Relaxed structures: F-43m GaP(100) on I4/mmm Sr4P2O(001)

8 cells of GaP(100) on 5 of Sr4P2O(001), with [001] along [2-10]; the film is strained by −1.3% and −1.3% in the plane and +1.2% along its normal. The learned potential PET-MAD placed the film on the substrate, for up to three pairs of terminations. DFT then relaxed up to 6 Å on each side of the interface, with the rest of the substrate held and the rest of the film rigid, and the same atoms of each slab alone.

The interface (56 Ga, 15 O, 86 P and 60 Sr atoms), relaxed in r2SCAN+rVV10:
217
Lattice="4.796 9.592 0 -9.592 4.796 0 0 0 56" pbc="T T F"
Sr 0.003 0.01 7.541
Sr -4.793 4.806 7.541
Sr 0.003 4.806 7.541
Sr -4.793 9.601 7.541
Sr 0.003 9.601 7.541
P -2.405 2.393 8.107
P -7.2 7.189 8.107
P -2.404 7.189 8.107
P 2.391 7.189 8.107
P -2.405 11.985 8.107
O -4.797 4.795 10.134
O -0.001 4.795 10.134
O -4.797 9.591 10.134
O -0.001 9.591 10.134
O 4.795 9.591 10.134
Sr -0.003 2.398 10.254
Sr -7.195 4.796 10.251
Sr -2.399 4.796 10.251
Sr 2.397 4.796 10.251
Sr -4.799 7.194 10.254
Sr -0.003 7.194 10.254
Sr -2.399 9.592 10.251
Sr 2.397 9.592 10.251
Sr -4.799 11.99 10.254
Sr -0.003 11.99 10.254
P -2.398 2.398 12.461
P -7.194 7.194 12.461
P -2.398 7.194 12.461
P 2.398 7.194 12.461
P -2.398 11.99 12.461
Sr 0 0 13.098
Sr -4.796 4.796 13.098
Sr 0 4.796 13.098
Sr -4.796 9.592 13.098
Sr 0 9.592 13.098
Sr -2.398 2.398 15.489
Sr -7.194 7.194 15.489
Sr -2.398 7.194 15.489
Sr 2.398 7.194 15.489
Sr -2.398 11.99 15.489
P 0 0 16.126
P -4.796 4.796 16.126
P 0 4.796 16.126
P -4.796 9.592 16.126
P 0 9.592 16.126
Sr -4.796 2.398 18.28
O -2.398 2.398 18.28
Sr 0 2.398 18.28
Sr -7.194 4.796 18.28
Sr -2.398 4.796 18.28
Sr 2.398 4.796 18.28
O -7.194 7.194 18.28
Sr -4.796 7.194 18.28
O -2.398 7.194 18.28
Sr 0 7.194 18.28
O 2.398 7.194 18.28
Sr -2.398 9.592 18.28
Sr 2.398 9.592 18.28
Sr -4.796 11.99 18.28
O -2.398 11.99 18.28
P 0 0 20.435
P -4.796 4.796 20.435
P 0 4.796 20.435
P -4.796 9.592 20.435
P 0 9.592 20.435
Sr -2.398 2.398 21.071
Sr -7.194 7.194 21.071
Sr -2.398 7.194 21.071
Sr 2.398 7.194 21.071
Sr -2.398 11.99 21.071
Sr 0 0 23.463
Sr -4.796 4.796 23.463
Sr 0 4.796 23.463
Sr -4.796 9.592 23.463
Sr 0 9.592 23.463
P -2.398 2.398 24.099
P -7.194 7.194 24.099
P -2.398 7.194 24.099
P 2.398 7.194 24.099
P -2.398 11.99 24.099
O -4.735 4.817 26.026
O -0.059 4.774 26.01
O -4.823 9.645 26.013
O -4.766 14.339 25.999
Sr -7.136 4.82 26.108
Sr 2.34 4.769 26.113
Sr 0.027 2.346 26.196
Sr -2.396 4.797 26.172
Sr -4.817 7.248 26.177
Sr 2.426 9.5 26.239
O 0.002 9.591 26.241
Sr -2.421 9.686 26.242
Sr -4.715 2.413 26.303
Sr -0.075 7.177 26.295
Sr -4.796 11.993 26.359
P -7.18 7.19 28.115
P 2.183 6.958 28.422
P -2.54 7.541 28.446
P -2.179 12.224 28.427
P -2.244 2.039 28.457
Sr 0.008 9.575 29.19
Sr -8.739 4.976 29.307
Sr -5.617 9.423 29.279
Sr -0.2 4.306 29.443
Sr -4.658 5.328 29.387
Ga -1.797 1.365 30.687
Ga 1.759 6.559 30.685
Ga -2.989 8.183 30.686
Ga -1.717 12.599 30.684
P 3.909 8.91 31.538
P -3.889 10.224 31.543
P 1.995 4.333 31.561
P -6.762 5.219 31.577
P 0.324 7.96 31.733
P -0.302 11.18 31.735
P -1.736 3.32 31.815
P -3.027 6.206 31.78
Ga -8.59 4.7 32.997
Ga -5.775 9.635 32.994
Ga 0.186 3.634 33.093
Ga -4.938 5.907 33.087
Ga 2.225 8.436 33.12
Ga -2.201 10.696 33.117
Ga -3.511 2.517 33.174
Ga -1.263 7.019 33.163
P 0.652 1.753 34.418
P 3.038 6.603 34.398
P -5.415 7.787 34.414
P -3.011 12.528 34.398
P -4.24 4.221 34.544
P -0.528 5.322 34.541
P -1.776 8.888 34.508
P 1.804 10.242 34.513
Ga -1.152 1.19 35.838
Ga -6.044 3.556 35.844
Ga 1.275 5.986 35.844
Ga -7.177 7.168 35.832
Ga -3.615 8.351 35.837
Ga -4.782 11.964 35.827
Ga -2.383 4.771 35.86
Ga 0.013 9.565 35.86
P -1.784 2.972 37.218
P 1.813 4.171 37.218
P -6.58 5.37 37.218
P -2.983 6.569 37.218
P 0.614 7.768 37.218
P 4.211 8.967 37.218
P -4.182 10.166 37.218
P -0.585 11.365 37.218
Ga -3.583 2.373 38.593
Ga 0.014 3.571 38.593
Ga -8.379 4.771 38.593
Ga -4.782 5.97 38.593
Ga -1.185 7.169 38.593
Ga 2.412 8.367 38.593
Ga -5.981 9.566 38.593
Ga -2.384 10.765 38.593
P 0.614 1.773 39.969
P -4.182 4.171 39.969
P -0.585 5.37 39.969
P 3.012 6.569 39.969
P -5.381 7.768 39.969
P -1.784 8.967 39.969
P 1.813 10.166 39.969
P -2.983 12.564 39.969
Ga -1.185 1.173 41.344
Ga -5.981 3.571 41.344
Ga -2.384 4.771 41.344
Ga 1.213 5.97 41.344
Ga -7.18 7.168 41.344
Ga -3.583 8.367 41.344
Ga 0.014 9.566 41.344
Ga -4.782 11.964 41.344
P -1.784 2.972 42.72
P 1.813 4.171 42.72
P -6.58 5.37 42.72
P -2.983 6.569 42.72
P 0.614 7.768 42.72
P 4.211 8.967 42.72
P -4.182 10.166 42.72
P -0.585 11.365 42.72
Ga -3.582 2.373 44.1
Ga 0.015 3.571 44.088
Ga -8.377 4.771 44.1
Ga -4.781 5.969 44.088
Ga -1.183 7.169 44.1
Ga 2.413 8.367 44.088
Ga -5.979 9.567 44.1
Ga -2.383 10.765 44.088
P 0.608 1.778 45.461
P -4.188 4.176 45.461
P -0.585 5.363 45.46
P 3.006 6.574 45.461
P -5.381 7.761 45.46
P -1.79 8.972 45.461
P 1.813 10.159 45.46
P -2.983 12.557 45.46
Ga -1.191 1.177 46.86
Ga -5.987 3.574 46.86
Ga -2.387 4.769 46.858
Ga 1.207 5.972 46.86
Ga -7.183 7.167 46.858
Ga -3.589 8.37 46.86
Ga 0.011 9.565 46.858
Ga -4.785 11.963 46.858
P -2.048 2.887 48.321
P 2.068 4.258 48.32
P -6.844 5.285 48.321
P -2.728 6.655 48.32
P 0.35 7.683 48.321
P 4.466 9.053 48.32
P -4.446 10.081 48.321
P -0.33 11.451 48.32
Ga 0.012 3.567 48.468
Ga -4.784 5.965 48.468
Ga 2.41 8.363 48.468
Ga -2.386 10.761 48.468

The strained slab of F-43m GaP(100) alone (56 Ga and 56 P atoms), relaxed in r2SCAN+rVV10:
112
Lattice="4.796 9.592 0 -9.592 4.796 0 0 0 30.24" pbc="T T F"
Ga -1.184 1.174 6.56
Ga -5.98 3.572 6.56
Ga 1.214 5.97 6.56
Ga -3.582 8.368 6.559
P -1.868 3.232 6.764
P 1.901 3.913 6.765
P -6.664 5.63 6.764
P -2.895 6.31 6.763
P 0.529 8.028 6.764
P 4.299 8.708 6.765
P -4.266 10.426 6.763
P -0.497 11.106 6.764
Ga -3.58 2.373 8.228
Ga 0.017 3.572 8.229
Ga -8.376 4.771 8.228
Ga -4.779 5.97 8.229
Ga -1.183 7.169 8.228
Ga 2.414 8.367 8.229
Ga -5.978 9.567 8.228
Ga -2.381 10.765 8.228
P 0.614 1.772 9.621
P -4.182 4.17 9.621
P -0.58 5.371 9.621
P 3.012 6.568 9.621
P -5.376 7.769 9.621
P -1.784 8.966 9.621
P 1.818 10.167 9.621
P -2.978 12.565 9.621
Ga -1.182 1.174 10.997
Ga -5.978 3.572 10.997
Ga -2.381 4.771 10.993
Ga 1.216 5.97 10.997
Ga -7.177 7.169 10.993
Ga -3.58 8.368 10.997
Ga 0.017 9.567 10.993
Ga -4.779 11.965 10.993
P -1.781 2.972 12.369
P 1.816 4.171 12.369
P -6.577 5.37 12.369
P -2.98 6.569 12.369
P 0.617 7.768 12.369
P 4.214 8.967 12.369
P -4.179 10.166 12.369
P -0.582 11.365 12.369
Ga -3.579 2.373 13.745
Ga 0.018 3.572 13.745
Ga -8.375 4.771 13.745
Ga -4.778 5.97 13.745
Ga -1.181 7.169 13.745
Ga 2.416 8.368 13.745
Ga -5.977 9.567 13.745
Ga -2.38 10.766 13.745
P 0.617 1.773 15.12
P -4.179 4.171 15.12
P -0.582 5.37 15.12
P 3.015 6.569 15.12
P -5.378 7.768 15.12
P -1.781 8.967 15.12
P 1.816 10.166 15.12
P -2.98 12.564 15.12
Ga -1.181 1.174 16.496
Ga -5.977 3.572 16.496
Ga -2.38 4.771 16.496
Ga 1.217 5.97 16.496
Ga -7.176 7.169 16.496
Ga -3.579 8.368 16.496
Ga 0.018 9.567 16.496
Ga -4.778 11.965 16.496
P -1.781 2.972 17.871
P 1.816 4.171 17.871
P -6.577 5.37 17.871
P -2.98 6.569 17.871
P 0.617 7.768 17.871
P 4.214 8.967 17.871
P -4.179 10.166 17.871
P -0.582 11.365 17.871
Ga 0.018 3.571 19.239
Ga -4.778 5.97 19.239
Ga 2.416 8.367 19.239
Ga -2.38 10.765 19.239
Ga -3.578 2.374 19.252
Ga -8.374 4.772 19.252
Ga -1.18 7.17 19.252
Ga -5.976 9.568 19.252
P 0.611 1.778 20.613
P -4.185 4.176 20.613
P -0.582 5.363 20.611
P 3.009 6.574 20.613
P -5.378 7.761 20.611
P -1.787 8.972 20.613
P 1.816 10.159 20.611
P -2.98 12.557 20.611
Ga -1.187 1.177 22.012
Ga -5.983 3.575 22.012
Ga -2.384 4.77 22.01
Ga 1.211 5.973 22.012
Ga -7.18 7.168 22.01
Ga -3.585 8.371 22.012
Ga 0.014 9.566 22.01
Ga -4.782 11.964 22.01
P -2.045 2.888 23.473
P 2.071 4.258 23.471
P -6.841 5.285 23.473
P -2.725 6.656 23.471
P 0.353 7.683 23.473
P 4.469 9.054 23.471
P -4.443 10.081 23.473
P -0.327 11.452 23.471
Ga 0.016 3.567 23.62
Ga -4.78 5.965 23.62
Ga 2.414 8.363 23.62
Ga -2.382 10.761 23.62

The interface (56 Ga, 15 O, 86 P and 60 Sr atoms), relaxed in r2SCAN+rVV10:
217
Lattice="4.796 9.592 0 -9.592 4.796 0 0 0 57.6" pbc="T T F"
Sr 0.003 0.01 7.193
Sr -4.793 4.806 7.193
Sr 0.003 4.806 7.193
Sr -4.793 9.601 7.193
Sr 0.003 9.601 7.193
P -2.405 2.393 7.759
P -7.2 7.189 7.759
P -2.404 7.189 7.759
P 2.391 7.189 7.759
P -2.405 11.985 7.759
O -4.797 4.795 9.785
O -0.001 4.795 9.785
O -4.797 9.591 9.785
O -0.001 9.591 9.785
O 4.795 9.591 9.785
Sr -0.003 2.398 9.905
Sr -7.195 4.796 9.902
Sr -2.399 4.796 9.902
Sr 2.397 4.796 9.902
Sr -4.799 7.194 9.905
Sr -0.003 7.194 9.905
Sr -2.399 9.592 9.902
Sr 2.397 9.592 9.902
Sr -4.799 11.99 9.905
Sr -0.003 11.99 9.905
P -2.398 2.398 12.113
P -7.194 7.194 12.113
P -2.398 7.194 12.113
P 2.398 7.194 12.113
P -2.398 11.99 12.113
Sr 0 0 12.749
Sr -4.796 4.796 12.749
Sr 0 4.796 12.749
Sr -4.796 9.592 12.749
Sr 0 9.592 12.749
Sr -2.398 2.398 15.141
Sr -7.194 7.194 15.141
Sr -2.398 7.194 15.141
Sr 2.398 7.194 15.141
Sr -2.398 11.99 15.141
P 0 0 15.777
P -4.796 4.796 15.777
P 0 4.796 15.777
P -4.796 9.592 15.777
P 0 9.592 15.777
Sr -4.796 2.398 17.932
O -2.398 2.398 17.932
Sr 0 2.398 17.932
Sr -7.194 4.796 17.932
Sr -2.398 4.796 17.932
Sr 2.398 4.796 17.932
O -7.194 7.194 17.932
Sr -4.796 7.194 17.932
O -2.398 7.194 17.932
Sr 0 7.194 17.932
O 2.398 7.194 17.932
Sr -2.398 9.592 17.932
Sr 2.398 9.592 17.932
Sr -4.796 11.99 17.932
O -2.398 11.99 17.932
P 0 0 20.087
P -4.796 4.796 20.087
P 0 4.796 20.087
P -4.796 9.592 20.087
P 0 9.592 20.087
Sr -2.398 2.398 20.723
Sr -7.194 7.194 20.723
Sr -2.398 7.194 20.723
Sr 2.398 7.194 20.723
Sr -2.398 11.99 20.723
Sr 0 0 23.115
Sr -4.796 4.796 23.115
Sr 0 4.796 23.115
Sr -4.796 9.592 23.115
Sr 0 9.592 23.115
P -2.398 2.398 23.751
P -7.194 7.194 23.751
P -2.398 7.194 23.751
P 2.398 7.194 23.751
P -2.398 11.99 23.751
O 0.007 4.777 25.634
O 0.009 0.02 25.685
Sr -4.793 2.422 25.784
O -4.767 4.799 25.818
Sr -4.759 7.169 25.808
Sr -2.4 9.607 25.824
Sr -7.196 4.761 25.9
Sr -2.352 4.833 25.911
Sr 2.369 4.841 25.922
Sr 0.017 7.196 25.876
O -4.807 9.562 25.932
Sr -4.788 11.99 25.882
Sr -0.003 2.398 26.041
Sr 2.433 9.53 25.997
O 0.013 9.617 25.952
P -2.337 12.025 27.946
P 2.454 7.135 27.962
P -2.398 7.259 27.994
P -2.477 2.419 28.126
P -7.111 7.068 28.171
Sr -4.734 9.354 28.596
Sr -0.258 9.842 28.586
Sr -4.666 4.754 28.735
Sr -4.594 13.808 29.14
Sr -0.042 5.66 29.26
P -2.199 3.449 30.124
P -6.874 6.177 30.227
P 0.699 8.141 30.798
P -4.568 11.275 30.787
Ga -3.311 3.275 32.205
Ga -8.028 5.82 32.323
Ga -5.692 6.591 32.284
Ga -1.004 3.994 32.385
Ga -0.916 8.091 32.398
Ga -2.995 11.447 32.384
Ga 1.877 8.994 32.491
Ga -5.888 10.551 32.454
P -4.439 4.952 33.442
P -0.828 6.089 33.543
P 0.373 2.556 33.587
P -5.641 8.55 33.574
P -2.013 9.743 33.605
P 1.564 10.971 33.601
P -3.201 13.405 33.573
P 2.78 7.356 33.804
Ga -6.17 4.362 34.928
Ga -2.668 5.548 34.899
Ga -1.402 1.916 34.983
Ga 0.906 6.714 35.028
Ga -7.443 7.993 34.977
Ga -3.825 9.097 34.98
Ga -0.228 10.389 35.008
Ga -4.945 12.771 35.039
P -2.029 3.755 36.323
P -6.812 6.159 36.327
P 1.567 4.954 36.392
P -3.213 7.316 36.351
P 0.36 8.562 36.359
P 3.984 9.747 36.389
P -4.397 10.921 36.357
P -0.83 12.178 36.366
Ga -3.819 3.153 37.733
Ga -0.222 4.352 37.733
Ga -8.615 5.551 37.733
Ga -5.018 6.75 37.733
Ga -1.421 7.949 37.733
Ga 2.176 9.148 37.733
Ga -6.217 10.347 37.733
Ga -2.62 11.546 37.733
P 0.377 2.554 39.108
P -4.419 4.952 39.108
P -0.822 6.151 39.108
P 2.775 7.35 39.108
P -5.618 8.549 39.108
P -2.021 9.748 39.108
P 1.576 10.947 39.108
P -3.22 13.345 39.108
Ga -1.421 1.954 40.484
Ga -6.217 4.352 40.484
Ga -2.62 5.551 40.484
Ga 0.977 6.75 40.484
Ga -7.416 7.949 40.484
Ga -3.819 9.148 40.484
Ga -0.222 10.347 40.484
Ga -5.018 12.745 40.484
P -2.021 3.753 41.859
P 1.576 4.952 41.859
P -6.817 6.151 41.859
P -3.22 7.35 41.859
P 0.377 8.549 41.859
P 3.974 9.748 41.859
P -4.419 10.947 41.859
P -0.822 12.146 41.859
Ga -3.819 3.153 43.235
Ga -0.222 4.352 43.235
Ga -8.615 5.551 43.235
Ga -5.018 6.75 43.235
Ga -1.421 7.949 43.235
Ga 2.176 9.148 43.235
Ga -6.217 10.347 43.235
Ga -2.62 11.546 43.235
P 0.377 2.553 44.589
P -4.419 4.951 44.589
P -0.823 6.15 44.618
P 2.775 7.349 44.589
P -5.619 8.548 44.618
P -2.021 9.747 44.589
P 1.575 10.946 44.618
P -3.221 13.344 44.618
Ga -1.399 1.964 45.976
Ga -6.195 4.362 45.976
Ga -2.646 5.544 45.978
Ga 0.999 6.76 45.976
Ga -7.442 7.942 45.978
Ga -3.797 9.158 45.976
Ga -0.248 10.339 45.978
Ga -5.044 12.738 45.978
P -2.025 3.751 47.372
P 1.567 4.952 47.37
P -6.821 6.149 47.372
P -3.229 7.35 47.37
P 0.373 8.547 47.372
P 3.965 9.748 47.37
P -4.423 10.945 47.372
P -0.831 12.146 47.37
Ga -3.684 2.726 48.673
Ga -0.366 4.772 48.683
Ga -8.48 5.124 48.673
Ga -5.162 7.17 48.683
Ga -1.286 7.522 48.673
Ga 2.032 9.568 48.683
Ga -6.082 9.92 48.673
Ga -2.764 11.966 48.683
P -0.845 6.147 50.375
P -5.641 8.546 50.375
P 1.553 10.944 50.375
P -3.243 13.341 50.375

The strained slab of F-43m GaP(100) alone (56 Ga and 56 P atoms), relaxed in r2SCAN+rVV10:
112
Lattice="4.796 9.592 0 -9.592 4.796 0 0 0 33.6" pbc="T T F"
P -1.973 3.744 6.905
P -6.769 6.142 6.907
P 0.425 8.54 6.907
P -4.371 10.938 6.905
Ga -3.338 3.31 8.602
Ga -0.624 4.215 8.604
Ga -8.134 5.708 8.604
Ga -5.42 6.613 8.606
Ga -0.94 8.106 8.604
Ga 1.774 9.011 8.606
Ga -5.735 10.504 8.602
Ga -3.022 11.409 8.605
P 0.42 2.565 9.914
P -4.376 4.962 9.914
P -0.783 6.16 9.914
P 2.818 7.36 9.914
P -5.579 8.559 9.914
P -1.978 9.759 9.914
P 1.614 10.957 9.914
P -3.181 13.354 9.914
Ga -1.375 1.947 11.305
Ga -6.171 4.345 11.305
Ga -2.583 5.574 11.309
Ga 1.023 6.743 11.305
Ga -7.379 7.972 11.309
Ga -3.773 9.141 11.305
Ga -0.185 10.37 11.309
Ga -4.981 12.768 11.309
P -1.977 3.76 12.675
P 1.619 4.961 12.686
P -6.773 6.158 12.675
P -3.177 7.359 12.686
P 0.421 8.556 12.675
P 4.017 9.757 12.686
P -4.375 10.954 12.674
P -0.779 12.155 12.686
Ga -3.775 3.161 14.053
Ga -0.178 4.36 14.053
Ga -8.572 5.559 14.053
Ga -4.974 6.758 14.053
Ga -1.377 7.957 14.053
Ga 2.219 9.156 14.053
Ga -6.173 10.355 14.053
Ga -2.577 11.554 14.053
P 0.421 2.562 15.429
P -4.375 4.96 15.429
P -0.778 6.159 15.429
P 2.819 7.358 15.429
P -5.574 8.557 15.429
P -1.977 9.756 15.429
P 1.62 10.955 15.429
P -3.176 13.353 15.429
Ga -1.377 1.962 16.804
Ga -6.173 4.36 16.804
Ga -2.576 5.559 16.804
Ga 1.02 6.758 16.804
Ga -7.372 7.957 16.804
Ga -3.776 9.156 16.804
Ga -0.178 10.355 16.804
Ga -4.974 12.753 16.804
P -1.977 3.761 18.18
P 1.62 4.96 18.18
P -6.773 6.159 18.18
P -3.176 7.358 18.18
P 0.421 8.557 18.18
P 4.018 9.756 18.18
P -4.375 10.955 18.18
P -0.778 12.154 18.18
Ga -3.775 3.161 19.555
Ga -0.178 4.36 19.555
Ga -8.572 5.559 19.555
Ga -4.974 6.758 19.555
Ga -1.377 7.957 19.555
Ga 2.219 9.156 19.555
Ga -6.173 10.355 19.555
Ga -2.577 11.554 19.555
P 0.42 2.561 20.909
P -4.375 4.959 20.909
P -0.779 6.158 20.938
P 2.818 7.357 20.909
P -5.575 8.556 20.938
P -1.978 9.755 20.909
P 1.619 10.954 20.938
P -3.177 13.352 20.938
Ga -1.355 1.972 22.296
Ga -6.151 4.37 22.296
Ga -2.602 5.552 22.298
Ga 1.043 6.768 22.296
Ga -7.398 7.95 22.298
Ga -3.753 9.166 22.296
Ga -0.204 10.348 22.298
Ga -5 12.745 22.298
P -1.981 3.759 23.692
P 1.611 4.96 23.691
P -6.777 6.157 23.692
P -3.185 7.358 23.691
P 0.417 8.555 23.692
P 4.009 9.756 23.691
P -4.379 10.953 23.692
P -0.787 12.154 23.691
Ga -3.64 2.734 24.993
Ga -0.322 4.78 25.003
Ga -8.436 5.132 24.993
Ga -5.118 7.178 25.003
Ga -1.242 7.53 24.993
Ga 2.076 9.576 25.003
Ga -6.038 9.928 24.993
Ga -2.72 11.974 25.003
P -0.801 6.155 26.696
P -5.597 8.553 26.696
P 1.597 10.951 26.696
P -3.199 13.35 26.696
